Relaxed structures from a DFT study of Fe on Ir's site at the 1/2⟨110⟩ edge dislocation in Ir (Fm-3m)

They can include metastable forms and reference structures, such as a clean host or a free molecule. Learned potentials proposed many of the starting structures, and made any amorphous part.

The defect in the dipole's cell (FeIr743, net moment 2.4 μB), relaxed in PBEsol with the first 506 atoms held:
744
Lattice="42.242 0 0 0.0701 26.5451 2.3458 0 0 9.383" pbc="T T T"
Ir 19.674 1.133 0.743
Ir 2.668 1.22 0.73
Ir 16.853 1.278 0.72
Ir 5.489 1.352 0.706
Ir 8.315 1.439 0.677
Ir 11.181 1.449 0.669
Ir 14.026 1.4 0.69
Ir 28.224 7.383 0.734
Ir 30.926 7.353 0.733
Ir 33.63 7.372 0.733
Ir 36.332 7.435 0.734
Ir 25.526 7.457 0.736
Ir 39.026 7.532 0.736
Ir 22.84 7.565 0.741
Ir 41.702 7.654 0.747
Ir 22.484 0.992 0.763
Ir 39.303 0.955 0.769
Ir 42.103 1.085 0.75
Ir 20.177 7.7 0.76
Ir 2.107 7.796 0.775
Ir 17.555 7.863 0.803
Ir 4.707 7.96 0.83
Ir 7.276 8.044 0.896
Ir 9.841 8.022 0.949
Ir 12.414 8.031 0.931
Ir 14.977 8.009 0.867
Ir 6.8 3.602 1.431
Ir 9.733 3.622 1.377
Ir 12.665 3.618 1.392
Ir 26.747 3.003 1.547
Ir 23.969 3.109 1.533
Ir 37.836 3.08 1.538
Ir 21.181 3.238 1.515
Ir 40.616 3.198 1.523
Ir 1.162 3.329 1.503
Ir 18.383 3.382 1.49
Ir 3.962 3.468 1.474
Ir 15.565 3.534 1.456
Ir 24.257 9.728 1.515
Ir 37.622 9.698 1.511
Ir 40.283 9.813 1.522
Ir 0.686 9.95 1.541
Ir 21.604 9.854 1.529
Ir 29.52 2.937 1.554
Ir 32.292 2.931 1.555
Ir 35.063 2.984 1.55
Ir 18.97 10.005 1.554
Ir 3.313 10.1 1.57
Ir 5.931 10.223 1.606
Ir 13.737 10.248 1.623
Ir 16.351 10.158 1.589
Ir 8.541 10.271 1.633
Ir 11.137 10.272 1.638
Ir 0.492 16.664 1.564
Ir 19.172 16.71 1.567
Ir 3.149 16.787 1.577
Ir 16.514 16.827 1.579
Ir 5.818 16.881 1.584
Ir 8.494 16.936 1.588
Ir 11.169 16.945 1.59
Ir 13.844 16.908 1.586
Ir 8.284 5.759 2.011
Ir 11.192 5.761 1.983
Ir 14.15 5.728 2.069
Ir 17.116 5.632 2.23
Ir 5.264 5.703 2.182
Ir 30.916 5.138 2.314
Ir 25.435 5.249 2.306
Ir 28.178 5.171 2.312
Ir 33.652 5.159 2.313
Ir 36.393 5.227 2.308
Ir 39.138 5.327 2.3
Ir 22.684 5.359 2.296
Ir 41.892 5.447 2.288
Ir 19.923 5.49 2.277
Ir 2.424 5.579 2.26
Ir 41.544 12.115 2.315
Ir 20.355 12.164 2.323
Ir 1.937 12.261 2.339
Ir 21.048 25.434 2.341
Ir 40.864 25.39 2.347
Ir 1.424 25.523 2.329
Ir 4.221 25.648 2.309
Ir 18.241 25.573 2.321
Ir 7.017 25.749 2.291
Ir 15.44 25.696 2.301
Ir 9.823 25.798 2.282
Ir 12.638 25.779 2.285
Ir 17.726 12.317 2.352
Ir 4.569 12.395 2.368
Ir 15.094 12.433 2.383
Ir 7.204 12.476 2.398
Ir 9.835 12.503 2.415
Ir 12.462 12.49 2.409
Ir 1.739 18.95 2.353
Ir 17.926 18.993 2.353
Ir 4.428 19.056 2.357
Ir 7.128 19.131 2.358
Ir 15.235 19.091 2.356
Ir 9.832 19.166 2.358
Ir 12.534 19.152 2.358
Ir 6.901 1.404 3.036
Ir 12.611 1.437 3.022
Ir 9.741 1.451 3.015
Ir 23.885 0.924 3.119
Ir 37.904 0.892 3.124
Ir 40.702 1.019 3.105
Ir 21.08 1.062 3.099
Ir 1.263 1.153 3.086
Ir 18.266 1.205 3.077
Ir 4.078 1.289 3.065
Ir 15.44 1.345 3.052
Ir 26.874 7.415 3.08
Ir 29.575 7.362 3.079
Ir 32.278 7.357 3.079
Ir 34.981 7.399 3.079
Ir 24.181 7.507 3.083
Ir 37.68 7.48 3.08
Ir 21.505 7.63 3.094
Ir 40.367 7.59 3.086
Ir 0.788 7.722 3.104
Ir 18.86 7.777 3.123
Ir 3.413 7.877 3.145
Ir 0.554 14.429 3.126
Ir 19.109 14.479 3.132
Ir 3.196 14.561 3.144
Ir 16.465 14.604 3.149
Ir 0.226 21.094 3.146
Ir 19.435 21.139 3.143
Ir 2.979 21.211 3.135
Ir 5.723 21.307 3.128
Ir 13.938 21.339 3.125
Ir 16.682 21.254 3.132
Ir 8.463 21.368 3.123
Ir 11.2 21.38 3.123
Ir 16.264 7.949 3.179
Ir 5.994 8.019 3.209
Ir 13.695 8.034 3.247
Ir 5.849 14.661 3.157
Ir 8.505 14.715 3.168
Ir 11.159 14.723 3.171
Ir 13.813 14.687 3.163
Ir 8.557 8.041 3.273
Ir 11.129 8.018 3.297
Ir 8.262 3.624 3.741
Ir 11.193 3.619 3.722
Ir 19.783 3.308 3.849
Ir 2.56 3.398 3.836
Ir 5.374 3.54 3.803
Ir 16.979 3.456 3.82
Ir 14.134 3.597 3.773
Ir 30.906 2.926 3.9
Ir 28.134 2.964 3.897
Ir 33.677 2.951 3.899
Ir 36.449 3.028 3.89
Ir 25.36 3.052 3.886
Ir 39.225 3.137 3.877
Ir 22.576 3.172 3.871
Ir 42.009 3.262 3.859
Ir 22.928 9.787 3.867
Ir 38.954 9.752 3.861
Ir 20.285 9.927 3.886
Ir 41.608 9.879 3.876
Ir 2.001 10.024 3.9
Ir 17.659 10.085 3.916
Ir 4.623 10.17 3.934
Ir 1.818 16.728 3.917
Ir 4.482 16.838 3.927
Ir 17.845 16.773 3.92
Ir 7.156 16.914 3.933
Ir 9.832 16.946 3.935
Ir 12.507 16.933 3.934
Ir 15.18 16.873 3.929
Ir 40.962 23.214 3.93
Ir 1.507 23.342 3.911
Ir 20.944 23.258 3.926
Ir 18.154 23.39 3.906
Ir 4.286 23.459 3.897
Ir 7.058 23.548 3.886
Ir 15.374 23.501 3.892
Ir 9.83 23.593 3.882
Ir 12.601 23.575 3.884
Ir 15.043 10.213 3.953
Ir 7.238 10.257 3.968
Ir 9.84 10.274 3.984
Ir 12.435 10.265 3.979
Ir 9.744 5.763 4.33
Ir 6.777 5.737 4.43
Ir 12.648 5.752 4.35
Ir 15.676 5.691 4.517
Ir 24.061 5.301 4.647
Ir 37.765 5.274 4.65
Ir 21.305 5.423 4.634
Ir 40.514 5.385 4.641
Ir 1.031 5.513 4.623
Ir 3.833 5.646 4.58
Ir 18.526 5.561 4.604
Ir 5.619 25.703 4.646
Ir 14.04 25.745 4.637
Ir 8.418 25.781 4.63
Ir 11.232 25.798 4.628
Ir 29.547 5.148 4.66
Ir 32.284 5.142 4.66
Ir 26.807 5.205 4.655
Ir 35.022 5.188 4.657
Ir 40.225 12.045 4.651
Ir 21.671 12.089 4.657
Ir 0.62 12.187 4.672
Ir 19.04 12.241 4.683
Ir 3.253 12.332 4.699
Ir 5.886 12.443 4.729
Ir 16.41 12.382 4.713
Ir 13.778 12.468 4.744
Ir 0.401 18.888 4.692
Ir 19.265 18.933 4.693
Ir 3.081 19.006 4.701
Ir 16.582 19.046 4.701
Ir 5.777 19.098 4.703
Ir 13.885 19.127 4.703
Ir 8.48 19.154 4.704
Ir 11.183 19.165 4.704
Ir 39.46 25.323 4.703
Ir 22.454 25.363 4.698
Ir 19.644 25.504 4.677
Ir 42.266 25.457 4.684
Ir 2.823 25.587 4.665
Ir 16.84 25.638 4.656
Ir 8.52 12.495 4.755
Ir 11.148 12.501 4.761
Ir 19.675 1.132 5.434
Ir 42.103 1.085 5.442
Ir 2.668 1.22 5.422
Ir 16.853 1.279 5.411
Ir 5.489 1.353 5.398
Ir 8.315 1.439 5.369
Ir 11.181 1.449 5.36
Ir 14.027 1.4 5.381
Ir 28.224 7.383 5.425
Ir 30.926 7.353 5.424
Ir 33.63 7.372 5.425
Ir 36.332 7.435 5.425
Ir 25.526 7.457 5.427
Ir 39.026 7.532 5.428
Ir 22.84 7.565 5.433
Ir 41.702 7.653 5.439
Ir 22.484 0.992 5.455
Ir 39.303 0.955 5.46
Ir 20.177 7.7 5.451
Ir 2.107 7.796 5.467
Ir 17.555 7.863 5.494
Ir 4.706 7.96 5.521
Ir 20.427 14.406 5.467
Ir 41.478 14.357 5.46
Ir 1.874 14.498 5.481
Ir 17.789 14.546 5.487
Ir 4.521 14.617 5.497
Ir 7.177 14.694 5.509
Ir 9.832 14.725 5.517
Ir 12.485 14.711 5.514
Ir 15.139 14.652 5.502
Ir 1.604 21.155 5.486
Ir 18.057 21.2 5.483
Ir 4.352 21.263 5.477
Ir 7.094 21.343 5.471
Ir 15.309 21.3 5.474
Ir 9.832 21.38 5.468
Ir 12.568 21.366 5.469
Ir 7.276 8.044 5.588
Ir 9.841 8.022 5.641
Ir 12.414 8.031 5.622
Ir 14.977 8.009 5.559
Ir 15.564 3.534 6.148
Ir 6.8 3.602 6.122
Ir 9.733 3.622 6.068
Ir 12.665 3.618 6.084
Ir 29.52 2.937 6.245
Ir 32.292 2.931 6.246
Ir 26.747 3.003 6.238
Ir 35.063 2.984 6.241
Ir 23.969 3.109 6.225
Ir 37.836 3.08 6.229
Ir 21.181 3.238 6.207
Ir 40.616 3.198 6.214
Ir 1.162 3.329 6.194
Ir 18.384 3.381 6.181
Ir 3.962 3.468 6.166
Ir 24.257 9.728 6.206
Ir 37.622 9.698 6.203
Ir 40.283 9.813 6.213
Ir 0.686 9.95 6.232
Ir 21.604 9.854 6.221
Ir 18.97 10.005 6.245
Ir 2.897 23.403 6.249
Ir 16.763 23.449 6.244
Ir 5.673 23.508 6.236
Ir 13.988 23.544 6.232
Ir 8.444 23.577 6.229
Ir 11.215 23.592 6.228
Ir 3.313 10.1 6.262
Ir 5.931 10.223 6.298
Ir 13.737 10.248 6.314
Ir 16.351 10.158 6.28
Ir 8.541 10.271 6.324
Ir 11.137 10.272 6.33
Ir 0.492 16.664 6.256
Ir 19.172 16.71 6.259
Ir 3.149 16.787 6.269
Ir 16.514 16.827 6.271
Ir 5.818 16.881 6.276
Ir 8.494 16.936 6.28
Ir 11.169 16.945 6.281
Ir 13.844 16.908 6.277
Ir 0.115 23.28 6.266
Ir 19.548 23.326 6.261
Ir 8.284 5.759 6.702
Ir 11.192 5.761 6.675
Ir 14.15 5.728 6.76
Ir 17.116 5.632 6.922
Ir 5.264 5.703 6.873
Ir 30.916 5.138 7.006
Ir 25.435 5.249 6.998
Ir 28.178 5.17 7.004
Ir 33.652 5.159 7.005
Ir 36.393 5.227 7
Ir 39.138 5.327 6.992
Ir 22.684 5.359 6.987
Ir 41.892 5.447 6.98
Ir 19.923 5.49 6.968
Ir 2.424 5.579 6.952
Ir 41.544 12.115 7.006
Ir 20.355 12.164 7.015
Ir 1.936 12.261 7.031
Ir 17.726 12.317 7.043
Ir 1.739 18.95 7.044
Ir 17.926 18.993 7.044
Ir 4.428 19.056 7.048
Ir 7.128 19.131 7.049
Ir 15.235 19.091 7.048
Ir 9.832 19.166 7.05
Ir 12.534 19.152 7.049
Ir 21.048 25.434 7.033
Ir 40.864 25.39 7.039
Ir 1.424 25.523 7.02
Ir 4.221 25.648 7.001
Ir 18.241 25.573 7.013
Ir 7.017 25.749 6.983
Ir 15.441 25.696 6.992
Ir 9.823 25.798 6.973
Ir 12.638 25.779 6.977
Ir 4.569 12.395 7.059
Ir 15.094 12.433 7.075
Ir 7.204 12.476 7.089
Ir 9.835 12.503 7.106
Ir 12.462 12.49 7.101
Ir 15.44 1.345 7.743
Ir 6.901 1.405 7.728
Ir 12.611 1.437 7.714
Ir 9.741 1.451 7.706
Ir 23.885 0.924 7.811
Ir 37.904 0.892 7.816
Ir 40.702 1.019 7.797
Ir 21.08 1.062 7.791
Ir 1.264 1.153 7.778
Ir 18.266 1.205 7.769
Ir 4.078 1.289 7.756
Ir 26.874 7.415 7.772
Ir 29.575 7.362 7.77
Ir 32.278 7.357 7.77
Ir 34.981 7.399 7.771
Ir 24.181 7.507 7.775
Ir 37.68 7.48 7.772
Ir 21.505 7.63 7.786
Ir 40.367 7.59 7.777
Ir 0.788 7.722 7.796
Ir 18.86 7.777 7.815
Ir 3.413 7.877 7.837
Ir 0.554 14.429 7.817
Ir 19.109 14.479 7.824
Ir 3.196 14.561 7.835
Ir 16.465 14.604 7.841
Ir 5.849 14.661 7.849
Ir 0.226 21.094 7.838
Ir 19.435 21.139 7.835
Ir 2.979 21.211 7.827
Ir 5.723 21.307 7.819
Ir 13.938 21.339 7.817
Ir 16.682 21.254 7.824
Ir 8.463 21.368 7.815
Ir 11.2 21.38 7.814
Ir 16.264 7.949 7.87
Ir 5.994 8.019 7.9
Ir 13.695 8.034 7.938
Ir 8.505 14.715 7.86
Ir 11.159 14.723 7.863
Ir 13.813 14.687 7.855
Ir 8.558 8.041 7.964
Ir 11.129 8.018 7.988
Ir 8.262 3.625 8.433
Ir 11.194 3.619 8.413
Ir 19.783 3.308 8.541
Ir 2.56 3.398 8.527
Ir 5.374 3.54 8.494
Ir 16.979 3.456 8.511
Ir 14.134 3.597 8.465
Ir 30.906 2.926 8.592
Ir 28.134 2.964 8.589
Ir 33.677 2.951 8.591
Ir 36.449 3.028 8.582
Ir 25.359 3.052 8.578
Ir 39.225 3.137 8.568
Ir 22.576 3.172 8.562
Ir 42.009 3.262 8.551
Ir 22.928 9.787 8.558
Ir 38.954 9.752 8.553
Ir 20.285 9.927 8.577
Ir 41.608 9.879 8.567
Ir 2.001 10.024 8.591
Ir 17.659 10.085 8.608
Ir 4.623 10.17 8.625
Ir 15.043 10.213 8.644
Ir 1.818 16.728 8.609
Ir 4.482 16.838 8.619
Ir 17.845 16.773 8.612
Ir 7.156 16.914 8.624
Ir 9.832 16.946 8.627
Ir 12.507 16.933 8.625
Ir 15.18 16.873 8.62
Ir 40.962 23.214 8.622
Ir 1.507 23.342 8.603
Ir 20.944 23.258 8.617
Ir 18.154 23.39 8.598
Ir 4.286 23.459 8.588
Ir 7.058 23.548 8.577
Ir 15.374 23.501 8.583
Ir 9.83 23.593 8.574
Ir 12.601 23.575 8.575
Ir 7.238 10.257 8.659
Ir 9.84 10.274 8.675
Ir 12.435 10.265 8.671
Ir 9.744 5.764 9.022
Ir 12.648 5.752 9.041
Ir 6.776 5.737 9.122
Ir 15.676 5.691 9.209
Ir 26.807 5.205 9.347
Ir 35.022 5.188 9.348
Ir 24.061 5.301 9.339
Ir 37.765 5.274 9.342
Ir 21.305 5.423 9.326
Ir 40.515 5.385 9.332
Ir 1.031 5.513 9.315
Ir 3.833 5.646 9.271
Ir 18.526 5.561 9.295
Ir 40.225 12.045 9.342
Ir 21.671 12.089 9.349
Ir 16.84 25.638 9.348
Ir 5.619 25.703 9.337
Ir 14.04 25.745 9.329
Ir 8.418 25.781 9.322
Ir 11.232 25.798 9.319
Ir 29.547 5.148 9.351
Ir 32.284 5.142 9.352
Ir 0.62 12.187 9.363
Ir 19.04 12.241 9.374
Ir 3.253 12.332 9.39
Ir 5.886 12.443 9.421
Ir 16.41 12.382 9.404
Ir 8.52 12.495 9.446
Ir 13.777 12.468 9.436
Ir 0.401 18.888 9.384
Ir 19.265 18.933 9.385
Ir 3.081 19.006 9.393
Ir 16.582 19.046 9.392
Ir 5.777 19.098 9.395
Ir 13.885 19.127 9.395
Ir 8.48 19.154 9.395
Ir 11.183 19.165 9.395
Ir 39.46 25.323 9.395
Ir 22.454 25.363 9.389
Ir 19.644 25.504 9.369
Ir 42.266 25.457 9.375
Ir 2.823 25.587 9.356
Ir 11.148 12.501 9.452
Ir 20.427 14.406 10.159
Ir 41.478 14.357 10.152
Ir 1.874 14.498 10.172
Ir 17.789 14.546 10.179
Ir 4.521 14.617 10.188
Ir 7.177 14.694 10.201
Ir 9.832 14.725 10.209
Ir 12.485 14.711 10.206
Ir 15.139 14.652 10.194
Ir 1.604 21.155 10.178
Ir 18.057 21.2 10.175
Ir 4.352 21.263 10.168
Ir 7.094 21.343 10.162
Ir 15.309 21.3 10.166
Ir 9.832 21.38 10.16
Ir 12.568 21.366 10.161
Ir 2.897 23.403 10.941
Ir 16.763 23.449 10.936
Ir 5.673 23.508 10.928
Ir 13.988 23.544 10.924
Ir 8.444 23.577 10.92
Ir 11.215 23.592 10.92
Ir 0.115 23.28 10.957
Ir 19.548 23.326 10.952
Ir 30.897 0.718 0.809
Ir 33.706 0.745 0.802
Ir 28.088 0.76 0.8
Ir 36.505 0.833 0.787
Ir 25.287 0.86 0.783
Ir 26.924 9.634 1.507
Ir 29.598 9.58 1.503
Ir 32.273 9.574 1.502
Ir 34.95 9.616 1.505
Ir 32.239 16.244 1.46
Ir 27.061 16.297 1.481
Ir 29.67 16.251 1.462
Ir 34.847 16.277 1.476
Ir 24.443 16.414 1.517
Ir 37.466 16.377 1.511
Ir 40.091 16.524 1.543
Ir 21.817 16.569 1.548
Fe 30.959 18.49 2.148
Ir 28.449 18.478 2.183
Ir 33.469 18.469 2.175
Ir 36.068 18.523 2.242
Ir 28.289 11.821 2.274
Ir 30.942 11.795 2.267
Ir 33.597 11.808 2.272
Ir 25.635 11.899 2.287
Ir 36.253 11.873 2.283
Ir 22.99 12.019 2.302
Ir 38.903 11.981 2.297
Ir 25.85 18.553 2.251
Ir 23.252 18.718 2.308
Ir 38.663 18.676 2.303
Ir 41.306 18.822 2.337
Ir 20.604 18.867 2.339
Ir 29.529 25.072 2.414
Ir 32.389 25.065 2.416
Ir 35.229 25.131 2.393
Ir 26.691 25.155 2.389
Ir 23.865 25.29 2.362
Ir 38.051 25.254 2.367
Ir 29.637 14.024 3.029
Ir 32.261 14.017 3.028
Ir 27.006 14.074 3.05
Ir 34.892 14.055 3.045
Ir 26.689 0.803 3.138
Ir 35.105 0.781 3.141
Ir 37.527 14.148 3.076
Ir 24.374 14.183 3.082
Ir 21.744 14.331 3.11
Ir 40.16 14.286 3.103
Ir 29.49 0.73 3.152
Ir 32.304 0.723 3.153
Ir 36.887 20.834 3.224
Ir 25.011 20.865 3.214
Ir 22.2 21.006 3.164
Ir 39.702 20.964 3.169
Ir 30.946 20.703 3.417
Ir 28.018 20.775 3.393
Ir 33.873 20.76 3.403
Ir 30.935 9.572 3.847
Ir 33.612 9.588 3.849
Ir 25.751 16.345 3.843
Ir 28.364 16.265 3.809
Ir 30.955 16.256 3.792
Ir 33.544 16.253 3.806
Ir 36.157 16.317 3.837
Ir 28.26 9.6 3.851
Ir 25.589 9.676 3.856
Ir 36.287 9.652 3.854
Ir 38.778 16.449 3.873
Ir 23.131 16.49 3.879
Ir 20.498 16.642 3.904
Ir 41.41 16.595 3.9
Ir 29.503 22.888 4.046
Ir 32.398 22.882 4.048
Ir 35.341 22.933 3.991
Ir 26.566 22.959 3.984
Ir 23.743 23.114 3.951
Ir 38.165 23.077 3.955
Ir 29.682 18.485 4.488
Ir 32.235 18.486 4.479
Ir 29.615 11.799 4.614
Ir 32.27 11.793 4.613
Ir 34.925 11.835 4.622
Ir 26.962 11.854 4.625
Ir 37.579 11.922 4.635
Ir 24.311 11.954 4.639
Ir 27.121 18.496 4.567
Ir 34.798 18.477 4.559
Ir 24.544 18.629 4.629
Ir 37.373 18.59 4.622
Ir 21.927 18.795 4.673
Ir 39.986 18.751 4.669
Ir 28.107 25.098 4.746
Ir 33.812 25.082 4.749
Ir 25.278 25.217 4.72
Ir 36.641 25.188 4.724
Ir 30.959 25.064 4.767
Ir 28.322 14.04 5.382
Ir 30.949 14.006 5.374
Ir 33.576 14.028 5.379
Ir 25.689 14.12 5.412
Ir 36.21 14.092 5.406
Ir 38.844 14.214 5.435
Ir 23.058 14.254 5.442
Ir 30.897 0.717 5.5
Ir 33.707 0.747 5.495
Ir 28.087 0.761 5.492
Ir 36.504 0.833 5.478
Ir 25.287 0.861 5.474
Ir 23.603 20.936 5.531
Ir 38.298 20.898 5.537
Ir 41.09 21.03 5.5
Ir 20.814 21.074 5.497
Ir 26.468 20.812 5.628
Ir 35.412 20.79 5.648
Ir 32.385 20.746 5.784
Ir 29.512 20.752 5.783
Ir 29.659 16.249 6.149
Ir 32.249 16.244 6.148
Ir 26.924 9.633 6.199
Ir 29.598 9.579 6.194
Ir 32.273 9.574 6.194
Ir 34.95 9.615 6.197
Ir 27.055 16.293 6.172
Ir 34.853 16.272 6.167
Ir 24.44 16.411 6.208
Ir 37.469 16.374 6.202
Ir 40.093 16.522 6.234
Ir 21.815 16.568 6.239
Ir 25.149 23.039 6.313
Ir 36.759 23.006 6.318
Ir 39.566 23.146 6.287
Ir 22.342 23.187 6.282
Ir 28.012 22.903 6.356
Ir 30.953 22.895 6.405
Ir 33.889 22.889 6.365
Ir 30.959 18.493 6.837
Ir 25.832 18.549 6.943
Ir 28.399 18.479 6.881
Ir 33.521 18.47 6.873
Ir 36.087 18.519 6.935
Ir 28.288 11.82 6.964
Ir 30.942 11.794 6.957
Ir 33.597 11.808 6.963
Ir 25.635 11.898 6.978
Ir 36.253 11.873 6.974
Ir 22.99 12.019 6.993
Ir 38.903 11.981 6.988
Ir 23.24 18.716 7
Ir 38.674 18.673 6.994
Ir 41.31 18.822 7.029
Ir 20.6 18.867 7.031
Ir 29.522 25.072 7.105
Ir 32.397 25.066 7.108
Ir 35.225 25.129 7.083
Ir 26.694 25.153 7.079
Ir 23.864 25.291 7.054
Ir 38.053 25.255 7.059
Ir 29.635 14.021 7.721
Ir 32.263 14.014 7.719
Ir 27.004 14.073 7.742
Ir 34.893 14.054 7.737
Ir 29.492 0.731 7.844
Ir 32.303 0.724 7.845
Ir 26.687 0.805 7.83
Ir 35.107 0.784 7.833
Ir 37.527 14.147 7.767
Ir 24.373 14.182 7.773
Ir 21.743 14.331 7.801
Ir 40.16 14.286 7.794
Ir 36.877 20.836 7.922
Ir 25.021 20.868 7.912
Ir 22.201 21.006 7.856
Ir 39.702 20.964 7.86
Ir 28.005 20.782 8.072
Ir 33.878 20.767 8.087
Ir 30.95 20.743 8.151
Ir 28.26 9.601 8.542
Ir 30.936 9.573 8.538
Ir 33.612 9.589 8.541
Ir 25.59 9.678 8.548
Ir 36.286 9.654 8.546
Ir 30.955 16.241 8.494
Ir 33.549 16.25 8.505
Ir 25.75 16.344 8.538
Ir 28.359 16.262 8.508
Ir 36.158 16.316 8.532
Ir 38.779 16.448 8.565
Ir 23.13 16.49 8.571
Ir 20.497 16.642 8.596
Ir 41.411 16.595 8.592
Ir 23.743 23.114 8.642
Ir 38.166 23.076 8.647
Ir 29.488 22.892 8.739
Ir 32.413 22.889 8.744
Ir 35.335 22.937 8.683
Ir 26.572 22.964 8.678
Ir 29.691 18.476 9.22
Ir 32.23 18.477 9.211
Ir 34.795 18.482 9.249
Ir 29.616 11.798 9.306
Ir 32.269 11.792 9.305
Ir 34.923 11.84 9.316
Ir 26.963 11.859 9.318
Ir 37.579 11.923 9.327
Ir 24.311 11.955 9.331
Ir 27.124 18.501 9.257
Ir 24.544 18.628 9.318
Ir 37.373 18.59 9.312
Ir 21.928 18.796 9.364
Ir 39.985 18.751 9.361
Ir 28.108 25.103 9.442
Ir 33.814 25.088 9.445
Ir 25.278 25.218 9.411
Ir 36.64 25.188 9.415
Ir 30.958 25.063 9.455
Ir 28.32 14.038 10.074
Ir 30.948 14.016 10.063
Ir 33.577 14.025 10.071
Ir 25.689 14.122 10.104
Ir 36.21 14.095 10.099
Ir 38.843 14.215 10.127
Ir 23.059 14.256 10.133
Ir 23.602 20.936 10.221
Ir 38.298 20.898 10.226
Ir 41.089 21.03 10.192
Ir 20.815 21.074 10.188
Ir 26.496 20.818 10.332
Ir 35.388 20.796 10.35
Ir 32.408 20.744 10.478
Ir 29.486 20.751 10.471
Ir 25.152 23.038 11.003
Ir 36.756 23.005 11.007
Ir 39.565 23.146 10.978
Ir 22.343 23.187 10.974
Ir 28.015 22.914 11.06
Ir 30.951 22.88 11.094
Ir 33.886 22.9 11.068
